Relaxed surfaces of K2TeS3 (Pnma)

Miller indices refer to the conventional cell with roughly a = 8.2 Å, b = 13.6 Å, c = 6.1 Å. A slab's termination, or an adsorbate's site, needn't be the most stable one. Unless it was free, the lattice is the bulk crystal's, which may come from another functional.

A (011) slab (16 K, 24 S and 8 Te atoms), relaxed in r2SCAN+rVV10:
48
Lattice="8.2323 0 0 0 14.6713 0 0 0 26.5527" pbc="T T F"
Te 6.882 1.706 8.002
Te 5.466 9.041 8.002
S 0.295 3.351 8.292
S 3.821 10.687 8.292
S 4.915 2.592 8.911
S 7.433 9.927 8.911
K 2.755 5.171 9.061
K 1.362 12.507 9.061
S 7.523 0.111 9.633
S 4.826 7.446 9.633
K 6.606 4.934 10.134
K 5.742 12.269 10.134
K 1.484 1.932 10.924
K 2.633 9.268 10.924
S 0.693 6.814 11.031
S 3.423 14.15 11.031
K 5.697 1.553 11.856
K 6.651 8.889 11.856
S 3.749 4.251 12.059
S 0.367 11.587 12.059
S 7.934 3.825 12.933
S 4.415 11.161 12.933
Te 0.935 5.846 13.15
Te 3.181 13.181 13.15
Te 5.052 5.745 13.402
Te 7.297 13.081 13.402
S 0.299 0.43 13.62
S 3.817 7.766 13.62
S 4.483 0.004 14.494
S 7.866 7.34 14.494
K 2.535 2.702 14.696
K 1.581 10.038 14.696
S 4.809 4.777 15.521
S 7.539 12.112 15.521
K 6.749 2.323 15.629
K 5.6 9.659 15.629
K 2.49 6.657 16.419
K 1.626 13.993 16.419
S 0.71 4.145 16.92
S 3.407 11.481 16.92
K 6.871 6.42 17.492
K 5.478 13.756 17.492
S 3.317 1.664 17.642
S 0.799 8.999 17.642
S 7.938 0.904 18.26
S 4.411 8.24 18.26
Te 1.35 2.55 18.551
Te 2.766 9.885 18.551

A (001) slab (16 K, 24 S and 8 Te atoms), relaxed in r2SCAN+rVV10 with the first 12 atoms held:
48
Lattice="8.2323 0 0 0 13.3058 0 0 0 27.6809" pbc="T T F"
S 4.76 9.979 13.191
S 0.273 1.393 13.324
S 0.273 5.259 13.324
K 2.56 7.753 13.318
K 2.56 12.205 13.318
Te 3.15 3.326 13.72
Te 7.266 3.326 13.961
S 4.389 1.393 14.357
S 4.389 5.259 14.357
K 6.676 7.753 14.362
K 6.676 12.205 14.362
S 0.643 9.979 14.49
Te 5.871 3.326 7.882
S 0.11 9.979 7.953
S 4.525 1.476 8.325
S 4.525 5.177 8.325
K 6.305 7.69 8.294
K 6.305 12.269 8.294
S 7.446 3.326 9.684
K 1.624 1.131 10.108
K 1.624 5.522 10.108
Te 0.802 9.979 10.191
S 3.791 8.048 10.264
S 3.791 11.91 10.264
Te 5.027 9.979 10.879
S 7.953 8.048 11.11
S 7.953 11.91 11.11
K 5.726 1.129 11.32
K 5.726 5.524 11.32
S 3.466 3.326 11.407
S 7.582 3.326 16.274
K 1.61 1.129 16.361
K 1.61 5.524 16.361
S 3.837 8.048 16.57
S 3.837 11.91 16.57
Te 0.91 9.979 16.802
S 7.907 8.048 17.417
S 7.907 11.91 17.417
Te 4.919 9.979 17.49
K 5.74 1.131 17.573
K 5.74 5.522 17.573
S 3.329 3.326 17.997
S 0.408 1.476 19.356
S 0.408 5.177 19.356
K 2.189 7.69 19.387
K 2.189 12.269 19.387
S 4.226 9.979 19.728
Te 1.754 3.326 19.799

A (101) slab (24 K, 36 S and 12 Te atoms), relaxed in r2SCAN+rVV10 with the first 24 atoms held:
72
Lattice="10.2944 0 0 0 13.3058 0 0 0 29.0713" pbc="T T F"
S 9.039 8.046 12.723
S 9.039 11.912 12.723
Te 2.955 3.326 12.816
K 2.242 7.753 12.783
K 2.242 12.205 12.783
S 4.328 1.393 13.05
S 4.328 5.259 13.05
S 8.043 3.326 13.433
Te 9.648 9.979 13.977
S 3.925 9.979 14.206
K 6.161 7.753 14.42
K 6.161 12.205 14.42
K 9.878 1.1 14.652
K 9.878 5.553 14.652
S 1.82 3.326 14.865
Te 6.391 3.326 15.095
S 7.996 9.979 15.638
S 1.416 8.046 16.021
S 1.416 11.912 16.021
K 3.502 1.1 16.288
S 7 1.393 16.348
S 7 5.259 16.348
K 3.502 5.553 16.288
Te 2.79 9.979 16.255
S 2.568 8.079 7.808
S 2.568 11.879 7.808
Te 6.614 3.326 7.868
K 5.76 7.62 7.88
K 5.76 12.339 7.88
S 7.922 1.386 8.136
S 7.922 5.267 8.136
S 1.473 3.326 8.44
S 7.581 9.979 8.916
Te 3.118 9.979 9.1
K 9.991 7.71 9.328
K 9.991 12.249 9.328
K 3.135 1.075 9.824
K 3.135 5.578 9.824
S 5.391 3.326 9.874
Te 10.156 3.326 10.093
S 1.39 9.979 10.706
S 5.248 8.056 11.074
Te 6.647 9.979 11.112
S 5.248 11.903 11.074
K 7.219 1.15 11.342
K 7.219 5.503 11.342
S 0.385 1.387 11.413
S 0.385 5.265 11.413
K 8.82 7.803 17.729
S 5.359 8.04 17.658
S 5.359 11.918 17.658
K 8.82 12.156 17.729
S 0.497 1.403 17.997
Te 9.392 3.326 17.959
S 0.497 5.25 17.997
S 4.355 3.326 18.365
Te 5.883 9.979 18.979
K 2.609 7.728 19.247
S 0.354 9.979 19.197
K 2.609 12.231 19.247
K 6.047 1.057 19.743
K 6.047 5.596 19.743
Te 2.627 3.326 19.971
S 8.458 3.326 20.155
S 4.272 9.979 20.631
S 8.116 8.039 20.935
S 8.116 11.92 20.935
K 10.279 0.967 21.192
K 10.279 5.686 21.192
Te 9.425 9.979 21.203
S 3.176 1.426 21.263
S 3.176 5.227 21.263

A (100) slab (16 K, 24 S and 8 Te atoms), relaxed in r2SCAN+rVV10 with the first 20 atoms held:
48
Lattice="6.1809 0 0 0 13.3058 0 0 0 31.0209" pbc="T T F"
Te 4.756 9.979 12.486
S 0.896 9.979 12.809
S 2.062 1.393 13.18
S 2.062 5.259 13.18
S 4.119 8.046 13.725
S 4.119 11.912 13.725
S 5.285 3.326 14.096
Te 1.425 3.326 14.419
K 1.023 7.753 15.009
K 1.023 12.205 15.009
K 4.114 1.1 16.012
K 4.114 5.553 16.012
Te 4.515 9.979 16.602
S 2.195 9.979 16.925
S 1.028 1.393 17.296
S 1.028 5.259 17.296
S 5.153 8.046 17.841
S 5.153 11.912 17.841
S 3.986 3.326 18.212
Te 1.666 3.326 18.535
K 4.554 1.001 7.924
K 4.554 5.651 7.924
S 2.393 9.979 8.277
Te 4.701 9.979 8.436
S 1.47 1.431 8.701
S 1.47 5.221 8.701
S 5.151 8.071 9.773
S 5.151 11.888 9.773
S 4.301 3.326 9.936
Te 1.931 3.326 10.03
K 2.042 7.83 10.694
K 2.042 12.128 10.694
K 5.18 1.086 11.993
K 5.18 5.567 11.993
K 2.09 7.738 19.028
K 2.09 12.22 19.028
K 5.132 1.177 20.327
K 5.132 5.475 20.327
Te 5.021 9.979 20.991
S 1.211 9.979 21.085
S 2.06 1.418 21.248
S 2.06 5.235 21.248
S 4.561 8.084 22.319
S 4.561 11.874 22.319
Te 1.611 3.326 22.585
S 5.483 3.326 22.744
K 1.463 7.654 23.097
K 1.463 12.304 23.097

A (010) slab (8 K, 12 S and 4 Te atoms), relaxed in r2SCAN+rVV10:
24
Lattice="6.1809 0 0 0 8.2323 0 0 0 28.8658" pbc="T T F"
S 5.176 1.749 7.73
Te 1.224 2.141 8.221
S 1.161 4.052 9.649
S 1.804 0.411 9.75
K 4.946 7.57 9.671
K 4.24 3.344 10.201
K 1.937 6.447 12.182
K 1.057 2.209 12.265
S 4.157 1.066 12.502
S 5.047 5.431 12.512
Te 4.526 4.012 14.378
S 2.193 4.211 14.359
S 0.897 0.095 14.507
Te 4.745 8.129 14.488
S 4.224 1.315 16.354
S 5.114 5.183 16.364
K 2.034 6.326 16.601
K 1.153 2.331 16.684
K 5.031 7.46 18.664
S 1.287 4.527 19.116
K 4.325 3.454 19.195
S 1.93 8.168 19.217
Te 1.867 6.257 20.645
S 4.095 5.865 21.136

A (010) slab (8 K, 12 S and 4 Te atoms), relaxed in r2SCAN+rVV10:
24
Lattice="6.1809 0 0 0 8.2323 0 0 0 26.6651" pbc="T T F"
K 4.015 2.539 7.897
K 5.256 6.655 7.897
S 0.978 3.819 8.066
S 2.113 7.935 8.066
S 5.341 0.645 10.016
Te 1.486 0.967 9.978
S 3.931 4.762 10.016
Te 1.604 5.083 9.978
S 0.991 3.853 11.928
S 2.099 7.969 11.928
K 4.108 2.558 12.249
K 5.163 6.674 12.249
K 1.018 1.558 14.416
K 2.073 5.675 14.416
S 4.082 0.263 14.737
S 5.19 4.379 14.737
S 2.25 3.471 16.649
S 0.84 7.587 16.649
Te 4.577 3.149 16.687
Te 4.695 7.266 16.687
S 4.068 0.297 18.599
S 5.203 4.413 18.599
K 0.924 1.577 18.768
K 2.166 5.693 18.768

A (001) slab (16 K, 24 S and 8 Te atoms), relaxed in r2SCAN+rVV10 with the first 14 atoms held:
48
Lattice="8.2323 0 0 0 13.3058 0 0 0 28.9555" pbc="T T F"
S 3.473 3.326 12.037
S 4.76 9.979 13.828
S 0.273 1.393 13.961
S 0.273 5.259 13.961
K 2.56 7.753 13.956
K 2.56 12.205 13.956
Te 3.15 3.326 14.357
Te 7.266 3.326 14.598
S 4.389 1.393 14.995
S 4.389 5.259 14.995
K 6.676 7.753 15
K 6.676 12.205 15
S 0.643 9.979 15.127
S 7.589 3.326 16.919
S 0.075 1.449 7.915
S 0.075 5.204 7.915
Te 7.078 3.326 8.533
S 0.261 9.979 8.74
K 6.527 7.606 8.839
K 6.527 12.352 8.839
K 1.442 1.126 10.771
K 1.442 5.527 10.771
S 3.888 8.039 10.844
S 3.888 11.92 10.844
S 7.402 3.326 10.892
Te 0.854 9.979 10.986
Te 5.119 9.979 11.511
S 7.956 8.058 11.867
S 7.956 11.901 11.867
K 5.696 1.025 12.098
K 5.696 5.628 12.098
K 1.58 1.025 16.858
K 1.58 5.628 16.858
S 3.84 8.058 17.088
S 3.84 11.901 17.088
Te 1.003 9.979 17.445
Te 4.97 9.979 17.97
S 3.286 3.326 18.063
S 8.004 8.039 18.112
S 8.004 11.92 18.112
K 5.558 1.126 18.184
K 5.558 5.527 18.184
K 2.411 7.606 20.117
K 2.411 12.352 20.117
S 4.377 9.979 20.216
Te 2.962 3.326 20.423
S 4.191 1.449 21.04
S 4.191 5.204 21.04

A (011) slab (24 K, 36 S and 12 Te atoms), relaxed in r2SCAN+rVV10 with the first 32 atoms held:
72
Lattice="8.2323 0 0 0 14.6713 0 0 0 32.1583" pbc="T T F"
S 7.96 3.825 12.931
S 4.389 11.16 12.931
Te 0.967 5.846 13.167
Te 3.15 13.182 13.167
Te 5.083 5.745 13.386
Te 7.266 13.08 13.386
S 0.273 0.431 13.622
S 3.843 7.766 13.622
S 7.96 7.331 14.559
S 4.389 14.667 14.559
K 2.56 2.695 14.668
K 1.556 10.03 14.668
S 4.76 4.767 15.49
S 7.589 12.103 15.49
K 6.676 2.255 15.615
K 5.672 9.59 15.615
K 2.56 6.732 16.544
K 1.556 14.068 16.544
S 0.643 4.22 16.668
S 3.473 11.556 16.668
K 6.676 6.293 17.49
K 5.672 13.628 17.49
S 3.843 1.656 17.599
S 0.273 8.992 17.599
S 7.96 1.221 18.536
S 4.389 8.556 18.536
Te 0.967 3.242 18.773
Te 3.15 10.578 18.773
Te 5.083 3.141 18.991
Te 7.266 10.476 18.991
S 3.843 5.162 19.228
S 0.273 12.498 19.228
Te 6.888 1.695 7.997
Te 5.461 9.031 7.997
S 0.308 3.336 8.278
S 3.808 10.671 8.278
S 4.929 2.592 8.908
S 7.42 9.927 8.908
K 2.752 5.182 9.052
K 1.364 12.518 9.052
S 7.52 0.107 9.638
S 4.829 7.443 9.638
K 6.63 4.934 10.118
K 5.718 12.27 10.118
K 1.483 1.935 10.92
K 2.633 9.271 10.92
S 0.699 6.826 11.051
S 3.417 14.161 11.051
K 5.698 1.546 11.866
K 6.65 8.882 11.866
S 3.809 4.262 12.014
S 0.307 11.598 12.014
S 7.926 4.725 20.145
S 4.423 12.06 20.145
K 2.534 0.105 20.293
K 1.582 7.441 20.293
S 4.815 2.162 21.108
S 7.533 9.497 21.108
K 5.599 7.052 21.238
K 6.749 14.387 21.238
K 2.514 4.053 22.04
K 1.602 11.388 22.04
S 0.712 1.544 22.52
S 3.404 8.88 22.52
K 6.868 3.805 23.106
K 5.48 11.141 23.106
S 0.813 6.395 23.25
S 3.304 13.731 23.25
S 4.424 5.651 23.88
S 7.924 12.987 23.88
Te 2.771 7.292 24.161
Te 1.345 14.628 24.161
